Relaxed surfaces of AgPb4V3O12 (P63)

Miller indices refer to the conventional cell with roughly a = 10.2 Å, c = 7.4 Å. A slab's termination, or an adsorbate's site, needn't be the most stable one. Unless it was free, the lattice is the bulk crystal's, which may come from another functional.

A (10-11) slab (4 Ag, 48 O, 16 Pb and 12 V atoms), relaxed in r2SCAN with the first 36 atoms held:
80
Lattice="10.0504 0 0 5.0252 11.3587 0 0 0 26.7736" pbc="T T F"
V 7.962 1.016 11.242
Ag 5.025 9.227 11.397
O 3.051 0.918 11.493
O 8.06 2.69 11.529
O 4.58 6.639 11.459
O 12.041 8.395 11.508
O 9.194 9.732 11.66
O 9.413 0.272 11.77
V 6.156 6.007 11.819
O 6.554 0.327 11.988
Pb 12.573 5.926 11.952
Ag 5.025 2.436 12.329
O 7.157 7.196 12.514
V 8.244 10.873 12.501
O 10.906 2.607 12.872
O 6.094 4.649 12.862
O 6.732 10.212 12.959
Pb 8.803 4.235 13.371
Pb 11.298 9.939 13.35
O 3.318 3.802 13.571
O 14.006 9.365 13.669
O 9.147 11.22 13.901
Pb 10.05 0.131 14.096
V 1.806 3.235 14.143
O 3.129 6.715 14.19
O 10.954 4.554 14.729
O 5.663 2.383 14.761
V 3.894 8.102 14.824
Pb 7.528 8.247 14.769
O 8.521 2.589 14.854
O 7.298 0.091 14.982
Pb 5.025 4.699 15.028
O 7.777 5.578 15.143
O 1.974 1.999 15.349
V 7.113 1.734 15.401
O 5.47 7.637 15.384
O 5.788 9.287 7.343
Pb 14.023 10.974 7.902
O 8.291 10.29 8.203
O 4.5 4.604 8.263
V 6.715 9.871 8.602
O 3.253 2.032 8.681
Pb 4.721 6.82 8.823
O 5.827 11.28 9.142
O 10.69 9.052 9.204
V 4.014 3.374 9.338
O 13.557 9.355 9.328
Pb 7.435 3.503 9.421
O 12.501 6.831 9.363
Pb 4.776 0 9.527
O 7.814 0.919 9.526
V 12.146 8.452 9.818
O 6.787 8.621 9.855
O 5.502 2.737 10.057
O 6.89 5.592 10.317
Pb 1.338 2.015 10.541
O 2.951 3.942 10.553
Pb 8.68 7.747 10.622
O 6.656 10.24 15.796
O 12.958 8.66 16.099
Pb 11.242 6.372 16.153
Pb 3.677 0.892 16.375
V 8.015 5.796 16.836
O 9.699 0.447 16.852
O 3.002 5.507 16.985
O 8.181 7.464 16.978
O 7.02 1.789 17.091
Ag 10.038 2.768 17.116
O 4.258 2.993 17.308
O 9.479 5.049 17.257
V 5.982 10.704 17.308
Pb 12.959 10.547 17.446
O 6.555 5.219 17.67
Ag 5.394 7.248 17.869
O 2.177 0.156 18.112
V 3.149 4.154 18.109
O 5.105 9.457 18.121
O 1.696 3.481 18.459
Pb 5.999 3.379 18.819
O 4.078 4.585 19.456

A (21-30) slab (8 Ag, 96 O, 32 Pb and 24 V atoms), relaxed in r2SCAN with the first 60 atoms held:
160
Lattice="7.2981 0 0 0 26.5908 0 0 0 28.0538" pbc="T T F"
V 5.505 4.547 11.601
Ag 3.602 22.792 11.834
Pb 7.124 22.792 11.834
O 1.986 24.862 11.779
O 4.128 10.286 12.229
V 1.856 13.468 12.166
O 3.153 19.693 12.157
O 0.479 19.995 12.167
O 3.153 14.565 12.278
Pb 1.907 5.701 12.364
Pb 5.556 18.991 12.4
O 6.802 10.126 12.486
O 0.479 14.405 12.535
O 4.128 4.696 12.597
O 6.802 4.999 12.607
V 5.505 11.224 12.598
Pb 3.475 1.899 12.93
Ag 7.251 1.899 12.93
O 5.635 26.42 12.985
Pb 1.907 9.986 13.216
Pb 1.907 16.602 13.211
V 1.856 20.144 13.163
O 1.986 12.213 13.358
V 1.856 25.268 13.462
O 5.432 22.714 13.557
O 1.783 0.368 13.724
O 6.802 17.164 13.697
O 1.986 21.804 13.654
O 1.783 3.353 13.86
O 4.128 17.306 13.965
O 0.479 24.479 14.089
O 5.432 11.842 14.194
O 5.432 14.827 14.329
O 5.635 19.981 14.4
O 3.153 24.622 14.356
O 1.783 19.071 14.497
V 5.505 16.518 14.592
O 5.635 2.982 14.696
Pb 5.556 5.209 14.838
Pb 5.556 25.183 14.843
V 5.505 21.641 14.89
Ag 3.602 13.295 15.123
Pb 7.124 13.295 15.123
O 1.986 15.366 15.069
O 3.153 10.196 15.447
O 4.128 0.79 15.519
V 1.856 3.971 15.455
O 0.479 10.499 15.457
O 3.153 5.069 15.567
Pb 5.556 9.494 15.69
Pb 1.907 22.795 15.654
O 6.802 0.629 15.776
O 0.479 4.908 15.824
V 5.505 1.727 15.888
O 4.128 21.79 15.887
O 6.802 22.093 15.897
Pb 3.475 18.993 16.22
Ag 7.251 18.993 16.22
O 5.635 16.923 16.275
V 1.856 10.648 16.453
O 5.863 13.405 6.64
O 4.373 9.742 7.161
O 1.688 22.13 7.522
Pb 2.486 10.804 7.581
O 6.852 8.553 7.681
V 5.487 12.945 8.125
V 5.707 9.635 8.213
O 3.709 12.704 8.222
O 5.204 21.875 8.324
O 6.344 11.321 8.43
Pb 5.454 24.037 8.464
O 2.334 7.257 8.553
Pb 4.952 17.17 8.565
Pb 0.019 6.281 8.703
Pb 2.142 14.375 8.69
O 0.461 2.8 8.818
Ag 3.635 5.448 8.893
V 1.858 22.884 8.925
O 3.123 24.127 8.921
O 3.263 3.169 9.021
O 6.899 19.777 9.058
Pb 5.625 1.87 9.162
O 5.976 14.189 9.164
O 4.238 19.241 9.195
O 3.378 16.026 9.345
V 5.453 20.542 9.356
O 0.423 23.794 9.372
O 2.113 9.861 9.636
O 5.137 9.074 9.705
V 1.761 3.211 9.825
Pb 1.88 25.941 9.825
V 2.049 8.168 9.955
Pb 1.878 19.528 10.018
O 2.114 21.719 10.231
O 1.472 4.904 10.335
O 5.461 5.637 10.254
O 6.698 0.12 10.364
Ag 0.318 11.219 10.381
O 0.457 7.683 10.452
O 1.772 12.978 10.52
O 4.056 0.24 10.728
O 5.363 24.34 10.947
O 5.488 21.157 10.97
O 1.813 2.212 11.199
O 5.669 2.891 11.153
O 3.045 7.658 11.27
V 5.44 26.033 11.302
O 5.662 12.519 11.494
Pb 5.51 14.72 11.523
Pb 5.361 8.141 11.646
Pb 1.711 7.053 16.408
Pb 1.861 0.474 16.531
O 2.013 2.676 16.56
O 6.694 7.537 16.783
V 1.79 15.752 16.752
O 2.02 12.303 16.9
O 5.462 12.983 16.854
O 1.714 17.446 17.107
O 1.839 20.629 17.083
O 0.407 14.955 17.326
O 5.421 2.216 17.533
O 4.106 7.511 17.602
Ag 3.967 3.976 17.673
O 5.121 10.291 17.719
O 3.049 15.075 17.689
O 1.812 9.557 17.8
O 5.763 20.067 17.823
Pb 5.527 22.257 18.036
V 5.698 7.026 18.099
V 5.41 11.984 18.229
Pb 5.529 15.844 18.228
O 1.488 6.121 18.348
O 5.762 5.334 18.418
O 4.072 17.992 18.682
V 1.804 21.244 18.698
O 7.027 25.759 18.709
O 2.327 1.005 18.889
Pb 1.975 13.325 18.892
O 0.589 22.545 18.859
O 6.912 12.026 19.033
O 3.25 22.008 18.996
O 6.772 17.659 19.133
V 5.507 18.902 19.129
Ag 7.284 9.747 19.161
O 4.11 12.395 19.235
Pb 5.791 0.82 19.364
Pb 3.668 8.914 19.351
O 5.983 7.938 19.501
Pb 1.303 24.616 19.489
O 2.695 3.874 19.624
Pb 1.805 17.749 19.59
O 1.555 19.911 19.729
O 0.06 2.49 19.831
V 2.058 5.56 19.841
V 1.838 2.25 19.929
O 3.202 6.642 20.372
Pb 6.135 4.391 20.472
O 5.337 19.656 20.532
O 0.724 5.453 20.893
O 2.214 1.789 21.414

A (21-31) slab (8 Ag, 96 O, 32 Pb and 24 V atoms), relaxed in r2SCAN with the first 79 atoms held:
160
Lattice="12.4207 0 0 -4.5103 17.1382 0 0 0 28.9014" pbc="T T F"
O 10.707 2.298 11.605
O -2.494 13.77 11.63
O 1.723 8.189 11.74
O 1.458 17.036 11.74
O 1.483 1.296 11.835
O 6.399 6.814 11.879
O 1.391 4.365 12.043
O 9.434 6.225 12.005
O 6.095 11.677 12.075
Ag 8.16 2.108 12.219
V 5.904 13.357 12.304
Pb 3.955 1.197 12.506
O -2.549 11.172 12.624
Ag 10.082 8.668 12.719
O 4.867 8.853 12.734
O 7.626 9.206 12.747
O 0.381 10.251 12.829
O 3.584 6.004 12.895
O 4.333 13.518 12.939
V 6.359 8.085 13.017
V 1.064 8.74 13.214
O 4.239 16.867 13.165
Pb -0.23 2.456 13.266
V 2.521 4.689 13.289
Pb 3.755 11.043 13.278
Pb -3.606 15.306 13.283
Pb 2.621 15.332 13.262
O 7.019 16.971 13.296
O 7.103 13.881 13.445
O -1.196 4.695 13.492
V 9.646 5.344 13.486
O 3.48 3.32 13.631
O 8.466 4.121 13.695
Pb 6.091 4.562 13.667
O -0.152 7.607 13.715
O 6.22 2.154 13.818
Pb -0.43 12.302 14.039
V 10.101 0.072 14.198
Pb 8.013 11.123 14.166
O 2.28 8.961 14.399
O 10.149 1.718 14.629
O 6.419 7.386 14.604
O 1.68 4.985 14.739
O -2.565 13.276 14.739
O 9.615 6.383 14.834
O 2.111 11.901 14.878
O 9.523 9.452 15.042
O 5.146 11.312 15.004
O 1.807 16.764 15.074
Ag 3.872 7.195 15.219
V 6.126 1.306 15.303
Pb -0.333 6.284 15.505
O 5.584 16.26 15.623
Ag 5.794 13.755 15.718
O 0.578 13.94 15.733
O 3.337 14.293 15.746
O -3.907 15.338 15.828
O 4.555 1.467 15.938
O -0.704 11.091 15.894
V 2.071 13.172 16.016
O 4.461 4.816 16.164
V -3.224 13.827 16.213
Pb 2.843 3.281 16.261
Pb 9.037 3.255 16.282
O 7.241 4.919 16.295
Pb 7.903 7.543 16.265
V -1.767 9.776 16.288
Pb -0.533 16.13 16.277
O 7.325 1.83 16.444
O 6.936 9.782 16.491
V 5.358 10.431 16.485
O -0.808 8.407 16.63
O 4.178 9.208 16.694
Pb 1.802 9.649 16.666
O 7.981 12.694 16.714
O 1.931 7.241 16.818
Pb 12.213 0.251 17.038
V 5.813 5.159 17.198
Pb 3.725 16.21 17.166
Pb -0.018 0.567 7.88
O -1.693 9.078 8.068
Pb 7.93 2.482 8.169
O 6.053 3.477 8.716
O 10.803 1.702 8.825
O 1.662 1.571 8.981
O 1.125 15.995 9.213
O 10.409 6.583 9.315
V 10.234 8.3 9.392
O 7.683 0.969 9.739
O 9.146 3.699 9.709
O 8.533 8.486 9.821
Ag 2.052 3.692 9.949
O -0.481 4.063 9.891
O -4.303 16.693 9.943
V 10.684 2.969 10.009
O 4.102 4.966 10.097
Pb 8.129 6.062 10.139
V 5.215 3.663 10.203
O 8.646 11.65 10.196
V 1.595 0.487 10.349
V 2.251 16.717 10.256
Pb 0.49 10.211 10.444
Pb 7.048 10.176 10.407
O -0.927 11.961 10.442
O -1.547 16.611 10.525
O 4.305 2.264 10.638
Pb -0.323 14.783 10.58
O -1.105 8.74 10.745
O 3.388 15.533 10.71
O 6.099 14.323 10.926
Pb 5.54 16.503 10.92
Pb 3.958 7.166 11.081
Pb -0.478 6.115 11.226
V -2.475 12.119 11.2
O 6.393 3.947 11.401
O -2.081 14.023 17.475
O 5.82 6.828 17.578
O 2.186 12.532 17.616
O -2.626 10.13 17.691
O 10.159 1.047 17.809
O 1.04 16.167 17.813
O 5.356 11.419 17.865
O 5.366 14.581 17.979
Ag -0.393 12.482 18.11
O 1.134 1.863 18.198
O 2.26 4.703 18.182
V 1.94 6.407 18.316
O -1.829 16.744 18.251
Pb 7.687 11.42 18.512
O 5.632 4.229 18.626
O 8.91 3.269 18.709
O 0.17 10.325 18.703
Ag 5.942 1.639 18.764
O 7.678 16.05 18.818
O 3.734 2.196 18.991
O 0.435 6.703 19.004
Pb 4.708 8.508 19.022
V 2.362 1.116 19.078
O 2.816 9.777 19.141
V 9.351 1.726 19.183
O 3.246 6.89 19.34
V 6.453 14.863 19.262
O 7.924 0.68 19.399
Pb -0.973 8.454 19.387
V 1.018 15.506 19.439
Pb 3.496 12.694 19.467
O 7.343 13.457 19.64
O -0.222 14.341 19.569
Pb -2.486 15.019 19.615
O 2.658 14.882 19.744
Pb 3.789 4.259 19.901
V 1.372 10.269 19.99
O 0.821 16.721 20.524
O 1.85 0.707 20.633
O 5.536 15.423 20.575
Ag -0.251 1.029 20.723
O 10.189 1.633 20.652
O 1.708 11.776 20.667
O 0.678 9.11 20.99
Pb 3.595 16.468 21.174

A (0001) slab (4 Ag, 48 O, 16 Pb and 12 V atoms), relaxed in r2SCAN with the first 32 atoms held:
80
Lattice="10.0504 0 0 -5.0252 8.7039 0 0 0 29.0287" pbc="T T F"
O 3.956 1.548 12.759
O 6.732 2.652 12.759
V -1.806 3.454 12.832
O 4.387 4.504 12.759
V 2.937 5.413 12.832
V -1.131 8.541 12.832
Pb 1.248 2.192 12.883
Pb -3.751 6.527 12.883
Pb 2.503 8.688 12.883
O 1.529 4.406 12.962
O -1.974 5.177 12.962
O 0.445 7.825 12.962
O -0.903 2.82 14.128
O 3.035 6.512 14.128
O -2.131 8.076 14.128
Pb 5.025 2.901 14.451
Ag 0 5.803 14.578
O 6.921 0.818 15.104
O 2.273 2.301 15.104
O 5.881 5.585 15.104
O 0.638 4.2 16.408
O -1.707 6.052 16.408
O 1.069 7.156 16.408
Pb 2.522 0.016 16.532
V 6.156 0.163 16.481
Pb 8.776 2.177 16.532
V 2.088 3.291 16.481
V 6.831 5.25 16.481
Pb 3.777 6.512 16.532
O 4.58 0.879 16.611
O 6.999 3.527 16.611
O 3.496 4.298 16.611
Ag 0 5.803 7.544
O 6.935 0.848 7.899
O 2.292 2.274 7.899
O 5.849 5.582 7.899
O 0.59 4.16 9.074
O -1.717 6.113 9.074
O 1.128 7.134 9.074
V 6.231 0.176 9.221
V 2.062 3.22 9.221
V 6.783 5.308 9.221
Pb 2.58 0.127 9.291
Pb 8.65 2.171 9.291
Pb 3.845 6.406 9.291
O 4.656 0.826 9.549
O 7.007 3.62 9.549
O 3.412 4.258 9.549
O 7.337 0.602 10.505
O 1.878 2.048 10.505
O 5.86 6.053 10.505
Pb 0 5.803 10.726
Ag 5.025 2.901 10.827
O -0.843 3.064 11.482
O 2.793 6.441 11.482
O -1.95 7.902 11.482
O 7.188 0.615 17.784
O 1.964 2.172 17.784
O 5.924 5.917 17.784
Pb 0 5.803 18.113
Ag 5.025 2.901 18.188
O -0.817 2.925 18.818
O 2.9 6.533 18.818
O -2.083 7.949 18.818
Pb 1.151 2.209 19.99
O 1.663 4.33 20.028
O -2.107 5.099 20.028
Pb -3.688 6.602 19.99
O 0.444 7.979 20.028
Pb 2.537 8.597 19.99
V -1.84 3.397 20.146
V 3.003 5.412 20.146
V -1.163 8.599 20.146
O 3.836 1.665 20.154
O 6.691 2.489 20.154
O 4.549 4.55 20.154
O -0.964 2.989 21.462
O 2.919 6.375 21.462
O -1.955 8.044 21.462
Pb 5.025 2.901 21.571
